Relaxed point defects in GaAlIn2O6 (Cm)

Each is one defect in a periodic cell, named by the atoms that it adds and removes. Nearby atoms may have rearranged, and its site needn't be the most stable one. Unless it was free, the lattice is the bulk crystal's, which may come from another functional.

O in place of one Ga atom (Al9Ga8In18O55, charge -3), loosely relaxed in r2SCAN:
90
Lattice="0 9.5815 0 7.6984 4.7907 -5.7827 -11.6767 0 -5.947" pbc="T T T"
Al -5.426 4.79 -10.51
Al -5.454 7.985 -10.519
Al -5.457 11.174 -10.52
O -4.625 6.394 -10.339
O -4.619 9.581 -10.267
O -4.628 12.765 -10.337
In -2.449 9.585 -9.879
In -2.48 6.358 -9.801
In -2.482 12.808 -9.8
O -6.76 4.79 -9.325
O -0.218 6.444 -9.273
O -6.781 8.013 -9.327
O -0.219 9.589 -9.312
O -6.788 11.154 -9.333
O -0.207 12.734 -9.27
O -2.4 4.789 -8.429
O -2.444 8.03 -8.361
O -2.434 11.149 -8.346
In -0.32 8.04 -7.768
In -6.824 9.583 -7.754
In -0.322 11.156 -7.762
In -6.778 3.192 -7.743
In -6.78 6.387 -7.738
In -0.48 4.816 -7.643
O -4.781 3.063 -7.507
O 1.729 4.85 -7.523
O -4.782 6.517 -7.518
O 1.815 8.032 -7.456
O 1.814 11.095 -7.514
O -4.71 9.582 -7.363
Ga 2.565 6.4 -7.052
Ga -3.847 7.948 -7.093
Ga -3.848 11.212 -7.084
Ga 2.704 9.579 -7.042
Ga 2.39 12.785 -7.041
O -7.246 1.579 -6.408
O -7.259 4.786 -6.42
O -0.295 6.515 -6.415
O -7.246 8.003 -6.408
O -0.626 9.603 -6.354
O 0.01 12.719 -6.437
O 5.758 4.791 -6.256
O 5.754 7.997 -6.264
O 5.757 11.15 -6.269
O -9.823 3.166 -5.366
O -1.597 4.693 -5.381
O -9.83 6.42 -5.367
O -3.227 7.974 -5.352
O -9.814 9.579 -5.407
O -3.069 4.762 -5.255
O 3.118 6.401 -5.322
O 3.109 9.587 -5.285
O -3.209 11.173 -5.348
O 3.07 12.775 -5.345
Al -6.685 1.594 -4.751
Al -6.646 4.789 -4.789
Al -6.678 7.986 -4.755
Al -0.303 3.301 -4.684
Al -0.298 6.321 -4.674
O -5.795 6.376 -4.567
O -5.818 9.583 -4.554
Al -0.229 9.585 -4.636
O -5.798 3.2 -4.548
O 0.577 7.979 -4.365
O 0.557 11.195 -4.356
O 0.665 4.816 -4.31
In -3.681 9.567 -4.053
In -3.677 3.153 -4.03
In 2.791 4.793 -4.001
In -3.682 6.409 -4.032
In 2.727 7.98 -3.991
In 2.713 11.194 -3.998
O -1.515 9.57 -3.369
O -1.477 3.138 -3.306
O -1.504 6.433 -3.331
O -3.675 4.778 -2.555
O -3.733 1.584 -2.539
O 2.733 3.193 -2.482
O 2.731 6.392 -2.477
O -3.806 7.994 -2.527
O 2.692 9.583 -2.503
In -1.621 1.587 -1.815
In -1.587 4.783 -1.848
In -1.681 7.983 -1.812
O 0.493 1.593 -1.49
O 0.464 7.977 -1.497
O 0.513 4.787 -1.449
Ga 1.407 3.176 -1.178
Ga 1.394 6.403 -1.18
Ga 1.378 9.568 -1.188

O in place of one Ga atom (Al9Ga8In18O55, charge +2, atomic moments summing to 0.8 μB), loosely relaxed in r2SCAN:
90
Lattice="0 9.5815 0 7.6984 4.7907 -5.7827 -11.6767 0 -5.947" pbc="T T T"
Al -5.438 8.036 -10.493
Al -5.399 11.192 -10.492
Al -5.399 4.779 -10.442
O -4.563 9.6 -10.257
O -4.59 6.429 -10.156
O -4.551 12.774 -10.187
In -2.373 12.767 -9.96
In -2.372 6.434 -9.921
In -2.384 9.596 -9.918
O -6.748 8.037 -9.286
O -6.718 4.777 -9.241
O -0.22 6.384 -9.221
O -0.21 9.59 -9.222
O -6.688 11.216 -9.241
O -0.208 12.778 -9.229
O -2.366 4.792 -8.487
O -2.431 8.022 -8.415
O -2.44 11.211 -8.401
O -4.757 6.556 -7.774
In -6.93 3.217 -7.731
In -6.894 6.409 -7.742
In -0.361 7.988 -7.665
In -6.806 9.6 -7.732
In -0.339 11.182 -7.679
In -0.327 4.788 -7.643
O 1.769 7.967 -7.361
O -4.664 9.642 -7.368
O 1.77 11.178 -7.366
O 1.763 4.773 -7.316
Ga -3.798 8.017 -7.162
O -4.591 3.217 -7.105
Ga 2.639 6.37 -6.999
Ga 2.626 9.574 -7.046
Ga -3.61 11.083 -7.009
Ga 2.656 12.765 -7.015
O -3.912 4.412 -6.874
O -7.046 1.627 -6.383
O -7.068 4.802 -6.385
O -7.083 8.002 -6.379
O -0.692 3.187 -6.321
O -0.674 6.386 -6.324
O -0.687 9.588 -6.324
O 5.859 4.796 -6.198
O 5.806 7.985 -6.249
O 5.806 11.18 -6.248
O -3.356 4.541 -5.658
O -9.712 3.217 -5.447
O -9.697 6.38 -5.444
O -3.348 7.906 -5.403
O -9.74 9.614 -5.427
O 3.188 6.394 -5.28
O 3.187 9.589 -5.325
O -3.186 11.15 -5.27
O 3.201 12.771 -5.291
Al -6.618 1.589 -4.68
Al -6.632 4.785 -4.687
Al -6.609 7.993 -4.693
Al -0.217 3.182 -4.624
Al -0.201 6.387 -4.634
Al -0.205 9.579 -4.625
O -5.758 6.372 -4.49
O -5.774 3.194 -4.441
O 0.616 4.783 -4.398
O 0.629 7.981 -4.39
O -5.772 9.585 -4.438
O 0.625 11.177 -4.384
In 2.774 4.792 -4.017
In -3.665 6.405 -4.015
In 2.79 8.003 -4.004
In -3.625 9.522 -4.039
In 2.793 11.174 -4.011
In -3.691 3.084 -3.927
O -1.529 3.207 -3.383
O -1.538 6.358 -3.421
O -1.483 9.555 -3.357
O -3.742 4.782 -2.625
O -3.702 1.523 -2.486
O 2.699 3.2 -2.51
O 2.72 6.386 -2.507
O -3.699 7.97 -2.526
O 2.744 9.604 -2.495
In -1.611 1.581 -1.795
In -1.615 4.793 -1.817
In -1.604 7.991 -1.791
O 0.488 1.603 -1.475
O 0.484 4.802 -1.512
O 0.505 7.987 -1.484
Ga 1.364 3.207 -1.216
Ga 1.386 6.385 -1.218
Ga 1.393 9.59 -1.222

O in place of one Ga atom (Al9Ga8In18O55, charge -2, atomic moments summing to 0.9 μB), loosely relaxed in r2SCAN:
90
Lattice="0 9.5815 0 7.6984 4.7907 -5.7827 -11.6767 0 -5.947" pbc="T T T"
Al -5.441 4.796 -10.524
Al -5.45 7.995 -10.542
Al -5.445 11.173 -10.538
O -4.635 12.772 -10.352
O -4.636 6.4 -10.344
O -4.609 9.583 -10.289
In -2.439 9.582 -9.878
In -2.498 6.351 -9.792
In -2.502 12.813 -9.796
O -6.757 4.793 -9.321
O -0.196 6.437 -9.258
O -6.763 8.016 -9.332
O -0.213 9.579 -9.283
O -6.763 11.152 -9.334
O -0.195 12.726 -9.264
O -2.38 4.789 -8.428
O -2.446 8.021 -8.358
O -2.44 11.143 -8.357
In -6.765 3.199 -7.738
In -0.406 4.786 -7.743
In -6.77 6.386 -7.74
In -0.336 8.006 -7.742
In -6.81 9.584 -7.749
In -0.332 11.154 -7.749
O -4.767 3.075 -7.508
O -4.77 6.507 -7.482
O 1.821 11.138 -7.468
O 1.741 4.807 -7.444
O 1.809 7.999 -7.434
O -4.701 9.58 -7.357
Ga -3.842 7.948 -7.087
Ga 2.678 9.571 -7.05
Ga -3.848 11.214 -7.099
Ga 2.595 6.377 -7.04
Ga 2.535 12.785 -7.038
O -7.234 1.582 -6.412
O -0.29 3.136 -6.403
O -7.265 4.792 -6.418
O -0.422 6.437 -6.395
O -7.239 8.003 -6.416
O 5.755 4.8 -6.276
O 5.758 8.008 -6.298
O -0.594 9.581 -6.349
O 5.749 11.154 -6.287
O -9.814 3.158 -5.354
O -9.821 6.425 -5.358
O -9.819 9.584 -5.405
O -3.222 11.2 -5.353
O -3.241 4.828 -5.328
O -1.891 4.797 -5.317
O 3.112 6.38 -5.306
O -3.226 7.971 -5.339
O 3.13 9.576 -5.307
O 3.068 12.784 -5.307
Al -6.683 1.594 -4.756
Al -6.668 4.793 -4.782
Al -6.685 7.992 -4.762
Al -0.195 3.189 -4.655
Al -0.257 6.364 -4.652
O -5.817 6.383 -4.551
Al -0.192 9.571 -4.641
O -5.807 3.204 -4.544
O -5.814 9.584 -4.523
O 0.605 7.968 -4.385
O 0.624 11.164 -4.363
O 0.607 4.792 -4.338
In -3.648 9.585 -4.082
In -3.724 3.135 -4.021
In 2.775 4.793 -3.965
In -3.745 6.463 -3.985
In 2.768 7.979 -3.989
In 2.784 11.177 -3.988
O -1.486 3.156 -3.38
O -1.485 9.582 -3.388
O -1.507 6.439 -3.342
O -3.701 4.776 -2.609
O -3.724 1.573 -2.537
O 2.739 3.188 -2.484
O 2.732 6.396 -2.485
O -3.75 8.028 -2.52
O 2.711 9.578 -2.506
In -1.564 4.793 -1.875
In -1.605 1.595 -1.835
In -1.626 7.993 -1.817
O 0.503 1.605 -1.507
O 0.533 4.79 -1.464
O 0.494 7.982 -1.511
Ga 1.431 3.18 -1.164
Ga 1.419 6.407 -1.169
Ga 1.394 9.581 -1.188

O in place of one Al atom (Al8Ga9In18O55, charge +1), loosely relaxed in r2SCAN:
90
Lattice="0 9.5815 0 7.6984 4.7907 -5.7827 -11.6767 0 -5.947" pbc="T T T"
Al -5.404 4.79 -10.542
Al -5.41 7.988 -10.514
Al -5.409 11.174 -10.513
O -4.57 6.39 -10.308
O -4.569 9.581 -10.272
O -4.569 12.772 -10.308
In -2.424 6.379 -9.922
In -2.437 9.582 -9.882
In -2.424 12.78 -9.921
O -6.671 4.789 -9.278
O -6.678 7.981 -9.26
O -6.678 11.18 -9.26
O -0.244 6.37 -9.241
O -0.242 12.795 -9.242
O -0.18 9.583 -9.082
O -2.475 4.79 -8.411
O -2.421 8.008 -8.354
O -2.422 11.153 -8.353
In -6.817 3.207 -7.721
In -0.387 4.79 -7.684
In -6.817 6.37 -7.722
In -0.319 7.904 -7.73
In -6.823 9.581 -7.726
In -0.324 11.263 -7.73
O -4.693 3.194 -7.416
O -4.692 6.386 -7.413
O -4.693 9.581 -7.398
O 1.74 4.789 -7.342
O 1.748 7.981 -7.304
O 1.744 11.175 -7.302
Ga -3.808 4.789 -7.101
Ga -3.815 7.979 -7.101
Ga -3.817 11.183 -7.1
Ga 2.669 6.37 -7.016
Ga 2.667 9.579 -7.002
Ga 2.665 12.787 -7.02
O -7.113 1.602 -6.389
O -7.11 7.977 -6.389
O -0.726 3.18 -6.34
O -7.107 4.789 -6.336
O 5.867 4.791 -6.329
O -0.721 6.405 -6.341
O 5.789 8.004 -6.255
O 5.787 11.159 -6.253
O -0.866 9.587 -5.811
O -9.722 3.208 -5.401
O -3.285 4.792 -5.358
O -9.724 6.373 -5.402
O -3.31 7.985 -5.357
O -9.734 9.579 -5.438
O -3.312 11.182 -5.356
O 3.291 6.357 -5.314
O 3.256 9.58 -5.299
O 3.281 12.799 -5.314
Al -6.657 1.6 -4.708
Al -6.624 4.792 -4.652
Al -6.655 7.984 -4.708
Al -0.221 3.249 -4.642
Al -0.216 6.343 -4.642
O -0.345 9.594 -4.627
O -5.845 9.583 -4.451
O -5.822 3.186 -4.413
O 0.629 4.794 -4.43
O -5.821 6.398 -4.413
O 0.839 7.695 -4.383
O 0.835 11.475 -4.384
In -3.654 3.194 -4.052
In -3.651 6.391 -4.055
In -3.741 9.582 -4.094
In 2.795 4.788 -4.001
In 2.859 7.975 -4.003
In 2.859 11.182 -4.001
O -1.423 9.594 -3.558
O -1.503 3.191 -3.382
O -1.502 6.396 -3.382
O -3.679 1.56 -2.548
O 2.784 3.218 -2.477
O -3.725 4.793 -2.549
O 2.786 6.357 -2.476
O -3.681 8.023 -2.548
O 2.769 9.578 -2.499
In -1.577 1.65 -1.808
In -1.609 4.792 -1.823
In -1.581 7.932 -1.807
O 0.52 1.604 -1.501
O 0.512 4.788 -1.506
O 0.518 7.971 -1.503
Ga 1.429 3.2 -1.209
Ga 1.428 6.376 -1.211
Ga 1.41 9.578 -1.236

O in place of one Al atom (Al8Ga9In18O55, charge -1), loosely relaxed in r2SCAN:
90
Lattice="0 9.5815 0 7.6984 4.7907 -5.7827 -11.6767 0 -5.947" pbc="T T T"
Al -5.387 4.799 -10.468
Al -5.381 7.988 -10.518
Al -5.394 11.186 -10.514
O -4.556 9.589 -10.278
O -4.551 6.403 -10.238
O -4.55 12.77 -10.25
In -2.402 6.368 -9.956
In -2.403 9.577 -9.89
In -2.387 12.761 -9.893
O -0.228 6.328 -9.265
O -6.662 7.988 -9.257
O -6.676 11.178 -9.262
O -6.668 4.809 -9.223
O -0.227 9.586 -9.156
O -0.224 12.746 -9.205
O -2.481 4.782 -8.417
O -2.466 7.966 -8.407
O -2.427 11.147 -8.342
In -0.346 7.88 -7.766
In -6.809 3.205 -7.708
In -0.381 4.744 -7.685
In -6.825 6.383 -7.703
In -6.815 9.581 -7.722
In -0.342 11.174 -7.575
O -4.689 3.193 -7.393
O -4.703 6.377 -7.377
O 1.747 7.962 -7.367
O -4.689 9.571 -7.42
O 1.717 4.78 -7.263
O 1.742 11.177 -7.298
Ga -3.793 4.79 -7.09
Ga -3.803 7.97 -7.097
Ga -3.817 11.171 -7.085
Ga 2.643 6.377 -7.009
Ga 2.617 9.564 -7.009
Ga 2.647 12.77 -6.971
O -7.068 1.589 -6.37
O -0.831 6.345 -6.398
O -7.091 7.988 -6.356
O -0.764 3.195 -6.304
O -7.119 4.795 -6.338
O 5.825 7.991 -6.259
O -0.468 9.378 -6.281
O 5.854 11.193 -6.267
O 5.832 4.819 -6.188
O -9.751 9.543 -5.452
O -9.708 3.209 -5.419
O -9.759 6.38 -5.422
O -3.318 7.979 -5.356
O -3.31 4.794 -5.342
O 3.205 6.394 -5.281
O 3.257 9.586 -5.312
O -3.325 11.18 -5.349
O 3.379 12.835 -5.312
O -0.265 8.932 -4.881
Al -6.593 1.571 -4.686
Al -6.645 4.789 -4.652
Al -0.327 6.354 -4.717
O 0.772 7.803 -4.719
Al -6.615 7.982 -4.662
Al -0.195 3.261 -4.609
O -5.826 3.192 -4.428
O 0.613 4.879 -4.442
O -5.823 6.376 -4.419
O -5.776 9.567 -4.414
O 0.887 11.58 -4.335
In -3.646 3.194 -4.032
In 2.774 4.783 -4.003
In -3.673 6.394 -4.033
In 2.881 8.013 -4.001
In -3.56 9.579 -4.013
In 2.825 11.214 -4.021
O -1.511 3.255 -3.374
O -1.511 6.411 -3.396
O -1.633 9.601 -3.174
O -3.758 1.639 -2.529
O 2.814 3.246 -2.45
O -3.738 4.8 -2.527
O 2.754 6.406 -2.497
O -3.778 7.943 -2.53
O 2.771 9.579 -2.497
In -1.59 1.597 -1.837
In -1.617 4.806 -1.833
In -1.649 8.035 -1.804
O 0.519 7.973 -1.607
O 0.518 4.786 -1.525
O 0.522 1.612 -1.422
Ga 1.377 9.575 -1.256
Ga 1.428 3.198 -1.224
Ga 1.387 6.389 -1.224

O in place of one Al atom (Al8Ga9In18O55, charge -3), loosely relaxed in r2SCAN:
90
Lattice="0 9.5815 0 7.6984 4.7907 -5.7827 -11.6767 0 -5.947" pbc="T T T"
Al -5.365 4.818 -10.467
Al -5.301 7.992 -10.515
Al -5.351 11.194 -10.509
O -4.502 6.402 -10.261
O -4.513 9.601 -10.305
O -4.549 12.794 -10.294
In -2.385 12.81 -10.011
In -2.312 6.388 -9.94
In -2.346 9.589 -9.896
O -6.639 11.169 -9.261
O -6.612 4.795 -9.199
O -0.223 6.388 -9.22
O -6.569 7.992 -9.235
O -0.245 9.577 -9.16
O -0.225 12.781 -9.23
O -2.533 11.287 -8.607
O -2.481 4.776 -8.456
O -2.504 7.915 -8.454
In -6.688 3.182 -7.686
In -0.379 4.819 -7.725
In -6.771 6.354 -7.679
In -6.74 9.601 -7.682
In -0.453 11.217 -7.644
O -4.579 3.073 -7.355
O -4.667 6.314 -7.357
O -4.634 9.542 -7.421
O 1.637 8.028 -7.327
In -0.556 8.146 -7.304
O 1.701 4.819 -7.197
O 1.652 11.186 -7.244
Ga -3.756 4.7 -7.088
Ga -3.779 7.933 -7.1
Ga 2.57 9.594 -6.988
Ga -3.487 10.983 -7.034
Ga 2.596 12.783 -6.953
Ga 2.578 6.449 -6.929
O -1.673 9.84 -6.678
O -0.937 6.294 -6.368
O -7.038 7.98 -6.354
O -7.076 1.592 -6.333
O -0.792 3.249 -6.331
O -7.085 4.769 -6.325
O 5.886 11.193 -6.265
O 5.874 4.818 -6.189
O 5.868 8.006 -6.247
O -9.732 3.223 -5.454
O -9.705 6.384 -5.505
O -9.723 9.597 -5.521
O -3.322 4.778 -5.316
O 3.405 6.341 -5.293
O -3.426 7.95 -5.323
O 3.279 9.605 -5.312
O 3.377 12.829 -5.308
O -3.563 11.2 -5.246
O -0.044 8.346 -5.016
Al -0.33 6.414 -4.704
O 1.13 7.438 -4.734
Al -6.59 1.596 -4.633
Al -0.22 3.265 -4.637
Al -6.665 4.776 -4.619
Al -6.597 7.985 -4.648
O -5.833 3.215 -4.395
O 0.573 4.863 -4.424
O -5.84 6.367 -4.383
O -5.798 9.567 -4.363
O 0.897 11.61 -4.338
In -3.697 3.216 -3.976
In 2.738 4.784 -4.019
In -3.684 6.375 -4.017
In 3.045 7.993 -4.007
In -3.572 9.571 -3.988
In 2.842 11.218 -4.006
O -1.53 3.241 -3.377
O -1.52 6.402 -3.362
O -1.665 9.612 -3.166
O -3.809 1.681 -2.458
O -3.757 4.82 -2.478
O 2.829 6.385 -2.504
O -3.815 7.922 -2.497
O 2.83 9.573 -2.505
O 2.872 3.248 -2.449
In -1.63 1.601 -1.823
In -1.603 4.805 -1.836
In -1.647 8.038 -1.811
O 0.543 4.792 -1.576
O 0.537 7.979 -1.643
O 0.527 1.623 -1.498
Ga 1.451 3.201 -1.26
Ga 1.422 6.394 -1.283
Ga 1.387 9.592 -1.319

O in place of one Al atom (Al8Ga9In18O55, charge +2, atomic moments summing to 2.6 μB), loosely relaxed in r2SCAN:
90
Lattice="0 9.5815 0 7.6984 4.7907 -5.7827 -11.6767 0 -5.947" pbc="T T T"
Al -5.371 4.791 -10.54
Al -5.357 7.99 -10.496
Al -5.357 11.173 -10.496
O -4.538 6.387 -10.327
O -4.527 9.582 -10.278
O -4.538 12.776 -10.326
In -2.402 6.374 -9.929
In -2.404 9.581 -9.922
In -2.402 12.791 -9.928
O -6.646 4.791 -9.287
O -0.256 6.37 -9.222
O -6.614 7.986 -9.232
O -6.614 11.177 -9.232
O -0.255 12.794 -9.223
O -0.208 9.582 -9.113
O -2.445 4.792 -8.399
O -2.428 7.999 -8.38
O -2.429 11.163 -8.379
In -6.789 3.217 -7.702
In -6.789 6.364 -7.701
In -0.354 7.924 -7.723
In -6.795 9.581 -7.67
In -0.355 11.239 -7.722
In -0.382 4.79 -7.646
O -4.676 3.202 -7.41
O -4.676 6.379 -7.41
O -4.678 9.581 -7.385
O 1.735 4.79 -7.332
O 1.701 7.99 -7.207
O 1.7 11.171 -7.209
Ga -3.79 4.791 -7.096
Ga -3.802 7.977 -7.106
Ga -3.802 11.186 -7.107
Ga 2.649 6.377 -7.021
Ga 2.649 9.58 -6.994
Ga 2.649 12.784 -7.022
O -7.109 1.617 -6.365
O -7.107 7.963 -6.365
O -0.652 3.152 -6.289
O -7.08 4.79 -6.319
O 5.929 4.79 -6.347
O -0.652 6.429 -6.29
O 5.796 8 -6.227
O 5.796 11.163 -6.227
O -1.131 9.58 -6.042
O -9.833 9.582 -5.504
O -9.752 3.184 -5.443
O -3.249 4.792 -5.352
O -9.752 6.398 -5.441
O 3.282 6.363 -5.322
O -3.348 7.964 -5.349
O 3.241 9.58 -5.287
O -3.35 11.2 -5.349
O 3.281 12.798 -5.323
O -0.588 9.581 -4.805
Al -6.666 1.609 -4.683
Al -6.665 7.973 -4.683
Al -0.232 3.282 -4.59
Al -6.624 4.791 -4.635
Al -0.23 6.304 -4.591
O -5.832 3.188 -4.36
O 0.644 4.792 -4.399
O -5.831 6.394 -4.361
O -5.878 9.582 -4.435
O 0.867 7.658 -4.179
O 0.867 11.508 -4.183
In -3.666 3.203 -4.051
In -3.665 6.38 -4.051
In -3.793 9.582 -4.119
In 2.832 4.789 -4
In 2.992 7.968 -3.985
In 2.992 11.192 -3.985
O -1.519 9.59 -3.75
O -1.513 3.196 -3.356
O -1.511 6.388 -3.357
O -3.696 1.561 -2.546
O 2.826 3.223 -2.476
O -3.738 4.791 -2.53
O 2.826 6.355 -2.475
O -3.695 8.022 -2.546
O 2.819 9.58 -2.503
In -1.632 1.662 -1.797
In -1.624 4.792 -1.788
In -1.631 7.919 -1.798
O 0.523 1.619 -1.732
O 0.524 7.958 -1.731
O 0.509 4.789 -1.535
Ga 1.436 3.206 -1.253
Ga 1.437 6.37 -1.251
Ga 1.398 9.581 -1.321

O in place of one Al atom (Al8Ga9In18O55, charge -2, atomic moments summing to 0.9 μB), loosely relaxed in r2SCAN:
90
Lattice="0 9.5815 0 7.6984 4.7907 -5.7827 -11.6767 0 -5.947" pbc="T T T"
Al -5.388 4.802 -10.485
Al -5.318 7.983 -10.521
Al -5.378 11.187 -10.511
O -4.526 6.383 -10.273
O -4.531 9.597 -10.304
O -4.556 12.783 -10.278
In -2.359 6.379 -9.968
In -2.379 12.785 -9.95
In -2.36 9.593 -9.916
O -0.251 9.587 -9.265
O -6.658 11.173 -9.254
O -6.652 4.812 -9.23
O -0.219 6.395 -9.217
O -6.587 7.992 -9.244
O -0.223 12.773 -9.209
O -2.535 7.929 -8.502
O -2.524 11.24 -8.49
O -2.47 4.795 -8.431
In -6.785 3.203 -7.717
In -0.373 4.784 -7.694
In -6.785 6.38 -7.689
In -6.784 9.6 -7.682
In -0.449 8.016 -7.639
In -0.432 11.162 -7.583
O -4.678 3.201 -7.384
O -4.679 6.392 -7.381
O -4.668 9.587 -7.415
O 1.72 4.797 -7.257
O 1.695 11.175 -7.278
O 1.671 7.99 -7.222
Ga -3.78 4.798 -7.102
Ga -3.754 7.999 -7.109
Ga -3.755 11.174 -7.111
Ga 2.627 6.398 -7.017
Ga 2.594 9.583 -7
Ga 2.618 12.771 -6.988
O -1.23 9.58 -6.604
O -7.083 4.788 -6.359
O -0.763 6.36 -6.352
O -7.073 7.991 -6.351
O -7.068 1.611 -6.342
O -0.766 3.233 -6.314
O 5.845 7.981 -6.252
O 5.834 11.178 -6.257
O 5.81 4.819 -6.2
O -9.726 3.213 -5.464
O -9.721 6.391 -5.471
O -9.698 9.571 -5.479
O -3.293 4.807 -5.349
O 3.269 6.377 -5.306
O -3.383 7.953 -5.346
O 3.277 9.591 -5.311
O -3.384 11.212 -5.348
O 3.359 12.82 -5.322
Al -6.642 4.792 -4.667
Al -0.326 6.32 -4.661
O -0.051 8.515 -4.702
Al -6.592 1.601 -4.647
Al -0.2 3.231 -4.627
Al -6.607 7.996 -4.649
O -5.807 3.213 -4.399
O 0.613 4.828 -4.423
O -5.823 6.382 -4.42
O -5.781 9.586 -4.401
O 0.917 7.573 -4.271
O 0.871 11.547 -4.314
In -3.522 9.582 -4.061
In -3.649 3.213 -4.038
In 2.772 4.781 -4.022
In -3.692 6.384 -4.021
In 3.042 7.999 -4.01
In 2.821 11.206 -4.021
O -1.516 3.234 -3.377
O -1.537 6.37 -3.365
O -1.622 9.573 -3.177
O -3.769 1.653 -2.536
O 2.828 3.243 -2.465
O -3.761 4.79 -2.512
O 2.805 6.393 -2.501
O -3.79 7.942 -2.531
O 2.811 9.568 -2.497
In -1.596 1.589 -1.844
In -1.627 4.79 -1.82
In -1.664 8.015 -1.79
O 0.52 4.8 -1.556
O 0.529 1.604 -1.465
O 0.504 7.983 -1.528
Ga 1.422 3.204 -1.259
Ga 1.414 6.398 -1.258
Ga 1.4 9.577 -1.276

O in place of one In atom (Al9Ga9In17O55, charge +1, atomic moments summing to 1.7 μB), loosely relaxed in r2SCAN:
90
Lattice="0 9.5815 0 7.6984 4.7907 -5.7827 -11.6767 0 -5.947" pbc="T T T"
Al -5.387 4.793 -10.483
Al -5.391 7.993 -10.507
Al -5.39 11.174 -10.507
O -4.562 6.399 -10.202
O -4.536 9.583 -10.237
O -4.562 12.768 -10.202
In -2.338 9.583 -9.968
In -2.411 6.386 -9.917
In -2.411 12.781 -9.918
O -6.663 4.792 -9.219
O -0.275 6.411 -9.181
O -6.684 7.983 -9.248
O -0.2 9.585 -9.213
O -6.683 11.184 -9.248
O -0.274 12.761 -9.183
O -2.51 4.792 -8.376
O -2.464 8.022 -8.416
O -2.462 11.145 -8.416
In -6.817 3.197 -7.716
In -6.819 6.386 -7.716
In -6.938 9.583 -7.737
In -0.428 4.794 -7.63
In -0.361 7.995 -7.637
In -0.36 11.175 -7.639
O 1.731 4.792 -7.482
O -4.817 9.583 -7.361
Ga -3.861 8.041 -7.253
O 1.735 7.983 -7.319
Ga -3.857 11.122 -7.253
O 1.736 11.181 -7.322
O -4.667 3.158 -7.225
O -4.669 6.423 -7.227
Ga 2.681 6.389 -7.081
Ga 2.682 12.776 -7.082
Ga -3.775 4.792 -7.017
Ga 2.636 9.582 -7.017
O -7.107 1.594 -6.353
O -7.048 4.791 -6.355
O -7.108 7.99 -6.356
O -0.772 3.185 -6.307
O -0.771 6.401 -6.306
O -0.654 9.585 -6.285
O 5.821 4.792 -6.208
O 5.846 7.981 -6.247
O 5.845 11.183 -6.247
O -9.69 3.178 -5.442
O -9.689 6.406 -5.441
O -3.137 8.396 -5.436
O -9.736 9.584 -5.433
O -3.133 10.769 -5.436
O -3.33 4.792 -5.254
O 3.175 6.362 -5.327
O 3.206 9.582 -5.293
O 3.172 12.803 -5.328
Al -6.72 1.674 -4.651
Al -6.589 4.795 -4.66
Al -6.719 7.917 -4.655
O -3.386 9.583 -4.726
Al -0.194 3.198 -4.634
Al -0.193 6.388 -4.633
Al -0.128 9.584 -4.592
O 0.65 4.793 -4.45
O -6.003 9.587 -4.458
O -5.774 3.182 -4.423
O -5.774 6.408 -4.425
O 0.679 7.959 -4.429
O 0.679 11.209 -4.43
In 2.81 4.792 -4.007
In 2.815 7.966 -4.031
In 2.816 11.197 -4.032
In -3.642 3.16 -3.942
In -3.642 6.423 -3.941
O -1.487 3.203 -3.402
O -1.487 6.383 -3.402
O -1.264 9.583 -3.258
O -3.675 1.683 -2.515
O 2.77 3.194 -2.498
O -3.707 4.792 -2.495
O 2.768 6.386 -2.497
O -3.674 7.901 -2.514
O 2.707 9.582 -2.511
In -1.648 1.568 -1.837
In -1.601 4.792 -1.805
In -1.648 8.016 -1.836
O 0.496 1.612 -1.484
O 0.529 4.789 -1.526
O 0.496 7.966 -1.481
Ga 1.4 3.186 -1.226
Ga 1.4 6.391 -1.224
Ga 1.341 9.58 -1.224
